Relaxed surfaces of FeSe2 (P21/c)

Miller indices refer to the conventional cell with roughly a = 8.8 Å, b = 5.7 Å, c = 5.8 Å, beta = 103.0°. A slab's termination, or an adsorbate's site, needn't be the most stable one. Unless it was free, the lattice is the bulk crystal's, which may come from another functional.

A (32-1) slab (36 Fe and 72 Se atoms), relaxed in r2SCAN+rVV10 with the first 40 atoms held:
108
Lattice="11.0189 0 0 -0.9346 12.9162 0 0 0 26.107" pbc="T T F"
Se 7.21 8.846 10.935
Fe 2.351 12.727 10.87
Se 6.988 12.086 10.95
Fe 7.007 1.386 11.113
Se 6.092 3.603 11.276
Se 5.87 6.842 11.292
Fe 10.729 2.961 11.357
Se 2.4 7.276 11.549
Se 2.137 10.478 11.509
Fe 3.8 3.732 11.879
Se 10.585 0.66 12.03
Se 9.878 10.342 12.022
Fe 7.522 5.308 12.124
Se 5.167 0.275 12.227
Se 4.46 9.956 12.219
Fe 0.226 6.884 12.369
Se 1.889 0.139 12.739
Se 1.626 3.341 12.7
Fe 4.316 7.656 12.891
Se 9.175 3.774 12.957
Se 8.953 7.014 12.972
Fe 8.038 9.23 13.135
Se 7.835 1.77 13.313
Se 7.123 11.447 13.298
Fe 0.74 10.805 13.379
Se 4.102 5.406 13.531
Se 4.365 2.204 13.57
Fe 4.831 11.577 13.901
Se 0.825 5.27 14.043
Fe 9.488 0.236 14.146
Se 0.597 8.504 14.051
Se 6.425 4.885 14.24
Se 6.197 8.119 14.248
Fe 2.191 1.812 14.391
Se 2.657 11.185 14.721
Se 2.92 7.983 14.761
Fe 6.282 2.584 14.913
Se -0.101 1.942 14.994
Se -0.813 11.619 14.979
Fe 10.003 4.158 15.157
Se 3.011 1.17 7.078
Se 3.295 4.506 7.494
Se 10.335 4.7 7.51
Se 10.048 7.246 7.516
Se 6.065 10.088 7.808
Se 6.87 7.557 7.939
Se 1.403 10.092 8.026
Fe 0.946 0.897 8.123
Se 1.408 7.121 8.129
Fe 4.489 2.626 8.213
Se 9.686 0.567 8.279
Fe 1.975 12.152 8.272
Fe 8.34 4.199 8.534
Se 9.173 10.224 8.632
Fe 7.428 11.617 8.671
Fe 1.349 4.9 8.846
Se 6.175 1.076 8.863
Se 6.049 4.294 8.886
Fe 5.046 6.453 9.172
Se 4.056 8.552 9.159
Fe 8.771 7.951 9.317
Se 3.93 11.965 9.315
Se 1.088 2.683 9.485
Se 0.39 12.397 9.726
Fe 1.767 8.761 9.82
Se 8.838 2.494 9.995
Se 8.614 5.739 10.119
Fe 5.537 10.337 10.07
Se 3.449 2.148 10.21
Se 3.207 5.35 10.246
Fe 9.324 11.918 10.366
Se -0.053 5.212 10.746
Se -0.352 8.373 10.68
Fe 2.675 5.746 15.379
Se 8.851 9.599 15.355
Se 6.043 0.334 15.538
Se 9.093 6.338 15.5
Se 5.4 10.09 15.577
Se 2.555 3.442 16.035
Fe 6.675 6.511 15.975
Se 2.783 0.205 16.083
Fe -0.496 8.094 16.238
Se 7.465 12.723 16.156
Se 8.209 3.05 16.284
Fe 3.289 9.648 16.437
Se 4.939 2.913 16.73
Se 4.494 6.163 16.732
Se 1.194 6.528 17.041
Fe 7.269 10.512 16.956
Se 1.018 9.88 17.124
Fe -0.029 11.938 17.068
Fe 4.683 0.703 17.437
Se 0.03 1.239 17.412
Se -0.099 4.515 17.412
Se 6.886 8.23 17.62
Fe 8.719 1.336 17.742
Fe 8.615 6.878 17.678
Fe 1.519 2.975 18.003
Se 7.422 4.955 18.051
Se 3.936 8.186 18.079
Fe 5.177 4.627 18.168
Se 3.627 11.325 18.168
Se 9.195 10.909 18.318
Se 10.023 8.392 18.483
Se 6.714 0.87 18.756
Se 6 11.226 18.76
Se 3.134 1.543 19.115
Se 3.256 3.989 19.238

A (30-2) slab (30 Fe and 60 Se atoms), relaxed in r2SCAN+rVV10:
90
Lattice="5.7453 0 0 0 21.7698 0 0 0 25.9726" pbc="T T F"
Se 2.68 8.156 7.19
Se 0.192 19.041 7.19
Se 2.065 0.532 7.65
Se 0.807 11.417 7.65
Se 5.014 9.444 8.004
Fe 2.795 10.306 8.033
Se 3.604 20.329 8.004
Fe 0.078 21.191 8.033
Fe 2.795 6.456 8.622
Fe 0.077 17.341 8.622
Se 0.74 3.299 8.783
Se 2.132 14.184 8.783
Fe 2.788 2.262 8.995
Fe 0.085 13.147 8.995
Se 4.985 1.364 9.052
Se 3.633 12.249 9.052
Se 0.606 6.443 9.265
Se 2.266 17.328 9.265
Se 3.587 4.438 9.646
Se 5.031 15.323 9.646
Se 2.055 9.611 10.008
Se 0.818 20.496 10.008
Fe 5.682 8.567 10.13
Fe 2.936 19.452 10.13
Se 3.542 7.629 10.394
Se 5.075 18.514 10.394
Fe 0.003 4.557 10.68
Fe 2.87 15.442 10.68
Se 2.175 1.509 11.063
Se 0.698 12.394 11.063
Fe 0.028 0.544 11.211
Fe 2.844 11.429 11.211
Se 4.961 10.413 11.419
Se 3.657 21.298 11.419
Se 2.155 4.675 11.668
Se 0.718 15.56 11.668
Se 5.044 2.679 11.996
Se 3.574 13.564 11.996
Se 0.717 7.82 12.236
Se 2.156 18.705 12.236
Fe 2.852 6.798 12.473
Fe 0.02 17.683 12.473
Se 5.014 5.841 12.608
Se 3.604 16.726 12.608
Fe 2.873 2.79 12.986
Fe 0 13.675 12.986
Se 2.141 10.625 13.365
Se 0.731 21.51 13.365
Fe 5.725 9.668 13.499
Fe 2.893 20.553 13.499
Se 3.589 8.645 13.736
Se 5.029 19.53 13.736
Se 0.702 2.902 13.976
Se 2.171 13.786 13.976
Se 3.59 0.905 14.304
Se 5.028 11.79 14.304
Se 2.089 6.053 14.554
Se 0.784 16.938 14.554
Fe 5.717 5.037 14.761
Fe 2.901 15.922 14.761
Se 3.571 4.072 14.909
Se 5.047 14.957 14.909
Fe 5.742 1.024 15.293
Fe 2.876 11.909 15.293
Se 0.67 8.837 15.578
Se 2.203 19.722 15.578
Fe 2.809 7.899 15.842
Fe 0.063 18.783 15.842
Se 4.928 6.855 15.964
Se 3.69 17.74 15.964
Se 2.158 1.142 16.327
Se 0.715 12.027 16.327
Se 3.479 10.023 16.707
Se 5.139 20.908 16.707
Se 0.76 4.216 16.921
Se 2.113 15.101 16.921
Fe 2.957 3.319 16.978
Fe 5.661 14.204 16.978
Se 5.005 2.281 17.189
Se 3.613 13.166 17.189
Fe 5.668 10.009 17.35
Fe 2.95 20.894 17.35
Fe 5.667 6.159 17.94
Fe 2.95 17.044 17.94
Se 2.141 7.022 17.969
Se 0.731 17.906 17.969
Se 3.68 5.049 18.322
Se 4.938 15.934 18.322
Se 5.553 8.31 18.783
Se 3.065 19.195 18.783

A (201) slab (24 Fe and 48 Se atoms), relaxed in r2SCAN+rVV10:
72
Lattice="5.7453 0 0 0 16.1726 0 0 0 27.469" pbc="T T F"
Se 2.56 11.578 6.978
Fe 2.946 13.591 7.929
Se 2.145 5.167 8.066
Se 2.117 15.706 8.159
Se 3.24 8.489 8.373
Se 3.643 3.271 8.472
Fe 0.029 4.173 8.548
Se 5.065 14.073 8.456
Fe 3.06 10.643 9.067
Fe 0.082 0.04 9.254
Se 0.709 7.69 9.627
Se 2.088 12.685 9.684
Se 0.785 2.301 9.759
Fe 2.886 6.731 9.839
Se 5.125 10.85 9.918
Se 3.665 0.447 10.067
Se 5.068 5.723 10.073
Fe 0.003 13.082 10.562
Fe 2.918 2.618 10.674
Se 0.793 15.213 11.117
Se 2.248 10.074 11.236
Se 2.195 4.839 11.308
Fe 0.074 9.105 11.388
Se 3.617 13.335 11.533
Se 3.64 8.125 11.619
Se 5.038 2.909 11.708
Fe 2.909 15.545 12.097
Fe 0.036 5.086 12.248
Se 2.176 1.535 12.638
Se 0.726 12.509 12.756
Se 0.756 7.298 12.877
Fe 2.903 11.546 12.984
Se 5.061 15.797 13.039
Se 5.069 10.572 13.176
Se 3.645 5.376 13.256
Fe 0.04 1.827 13.66
Fe 2.913 7.542 13.809
Se 0.772 3.993 14.213
Se 2.197 14.969 14.293
Se 2.188 9.744 14.43
Fe 0.03 13.996 14.485
Se 3.629 2.071 14.592
Se 3.599 13.033 14.713
Se 5.048 7.834 14.831
Fe 2.909 4.283 15.221
Fe 0.036 9.997 15.372
Se 0.768 1.244 15.85
Se 2.166 6.46 15.761
Se 0.745 12.206 15.936
Fe 2.946 0.264 16.081
Se 5.068 4.53 16.161
Se 5.121 15.467 16.233
Se 3.666 10.328 16.352
Fe 0.046 6.751 16.795
Fe 2.876 12.46 16.907
Se 2.196 3.646 17.396
Se 0.792 8.922 17.402
Fe 0.014 2.638 17.63
Se 2.252 14.692 17.551
Se 3.658 7.068 17.71
Se 3.581 1.679 17.842
Se 4.961 12.857 17.785
Fe 2.955 9.329 18.215
Fe 0.188 14.899 18.402
Fe 2.902 5.196 18.921
Se 0.77 6.098 18.997
Se 2.192 11.469 19.013
Se 0.367 0.88 19.096
Se 4.989 9.836 19.31
Se 5.017 4.201 19.403
Fe 0.073 11.95 19.54
Se 5.433 13.964 20.491

A (102) slab (30 Fe and 60 Se atoms), relaxed in r2SCAN+rVV10:
90
Lattice="5.7453 0 0 0 19.9214 0 0 0 29.4066" pbc="T T F"
Se 5.663 14.377 6.939
Fe 5.648 12.815 8.552
Fe 5.665 15.745 8.747
Se 3.515 12.341 9.159
Se 5.344 2.351 9.275
Se 4.964 9.115 9.373
Se 3.627 19.107 9.41
Se 5.284 5.788 9.502
Se 3.531 15.833 9.456
Fe 5.683 0.198 9.84
Fe 2.935 10.136 9.821
Se 2.194 1.066 9.919
Se 0.691 11.001 9.854
Se 0.813 14.185 9.986
Se 0.719 17.671 9.98
Se 2.16 7.901 10.072
Fe 5.45 3.976 10.828
Fe 2.871 13.994 10.863
Fe 0.023 7.547 10.992
Fe 2.885 17.514 11.016
Se 3.466 3.759 11.757
Se 5.002 13.757 11.836
Se 4.98 0.589 11.949
Se 3.587 10.558 11.948
Se 3.598 7.347 12.012
Se 4.986 17.298 12.061
Fe 2.803 1.565 12.177
Se 0.718 5.672 12.221
Fe 5.736 11.498 12.232
Se 2.133 15.671 12.309
Se 0.638 2.5 12.485
Se 2.153 12.451 12.497
Se 0.702 9.229 12.638
Se 2.126 19.174 12.608
Fe 2.852 5.472 13.235
Fe 5.722 15.447 13.333
Fe 5.716 18.957 13.548
Fe 2.864 9 13.586
Se 5.024 5.282 14.222
Se 3.561 15.233 14.276
Se 3.553 2.034 14.426
Se 5.022 11.979 14.458
Se 4.991 8.803 14.613
Se 3.582 18.75 14.588
Fe 5.726 2.993 14.694
Fe 2.854 12.941 14.713
Se 2.118 7.131 14.794
Se 0.71 17.105 14.819
Se 2.149 3.955 14.949
Se 0.68 13.901 14.981
Se 0.688 0.702 15.131
Se 2.152 10.653 15.184
Fe 5.736 6.934 15.821
Fe 2.844 16.899 15.859
Fe 2.849 0.487 16.073
Fe 5.725 10.462 16.172
Se 3.575 6.705 16.768
Se 4.999 16.681 16.799
Se 5.026 3.483 16.909
Se 3.511 13.434 16.922
Se 5.005 0.263 17.098
Fe 2.863 4.436 17.174
Se 3.591 10.262 17.186
Fe 5.675 14.37 17.23
Se 2.113 18.558 17.345
Se 0.726 8.587 17.395
Se 0.714 5.377 17.459
Se 2.107 15.345 17.458
Se 2.129 2.177 17.571
Se 0.593 12.175 17.65
Fe 2.896 8.387 18.415
Fe 0.013 18.341 18.391
Fe 5.744 1.941 18.544
Fe 2.578 11.958 18.579
Se 5.033 8.033 19.335
Se 3.686 1.749 19.42
Se 3.592 18.184 19.426
Se 5.067 14.868 19.487
Se 3.564 4.933 19.552
Fe 0.062 5.798 19.586
Fe 2.81 15.736 19.566
Se 2.411 10.147 19.905
Se 0.659 0.101 19.95
Se 2.091 6.819 20.033
Se 0.755 16.748 19.997
Se 2.471 13.584 20.131
Se 0.642 3.593 20.248
Fe 2.792 0.189 20.659
Fe 2.775 3.119 20.855
Se 2.79 1.557 22.468

A (110) slab (18 Fe and 36 Se atoms), relaxed in r2SCAN+rVV10 with the first 23 atoms held:
54
Lattice="5.8029 0 0 -2.0715 10.3679 0 0 0 28.499" pbc="T T F"
Se 1.942 3.464 11.864
Se 1.985 8.561 11.852
Fe -0.206 7.593 12.058
Se 5.521 1.354 12.252
Se 3.407 6.625 12.263
Fe -0.174 3.625 12.869
Se 2.619 0.589 13.401
Se 0.505 5.817 13.477
Fe 2.664 9.967 13.64
Se 3.432 3.78 13.827
Se -0.942 9.024 13.867
Fe 2.696 6.001 14.449
Se 0.53 2.978 15.032
Se 1.96 8.222 15.072
Fe 2.727 2.035 15.259
Se -0.917 6.185 15.422
Se 4.844 1.045 15.497
Fe -0.237 8.376 16.029
Se 1.942 0.28 16.646
Se 1.985 5.377 16.635
Fe -0.206 4.409 16.84
Se 3.407 3.441 17.046
Se 3.449 8.538 17.035
Se 4.016 1.355 7.026
Se 3.482 9.84 7.426
Fe 1.878 0.416 7.492
Se -0.263 4.641 7.547
Fe -0.273 6.721 8.27
Se 2.586 3.845 8.607
Se 0.562 8.947 8.65
Fe 4.735 2.871 8.8
Se 3.386 6.955 8.96
Se 1.154 1.882 9.077
Fe 2.732 9.17 9.636
Se 4.053 1.05 10.266
Se 0.517 6.17 10.307
Fe 2.705 5.208 10.48
Se -0.902 9.351 10.634
Se 4.821 4.229 10.729
Fe 1.84 1.187 11.238
Fe 5.64 0.438 17.672
Se 0.592 7.749 18.122
Se 0.484 2.629 18.328
Fe 2.683 6.804 18.426
Se 3.452 0.591 18.649
Se -0.937 5.846 18.574
Fe 2.701 2.865 19.143
Se -1.453 10.092 19.788
Fe 0.62 9.041 19.939
Se 2.017 5.025 20.025
Se 4.783 3.145 20.28
Se 2.847 8.24 20.321
Fe -0.237 5.314 20.605
Se -0.078 7.407 21.324
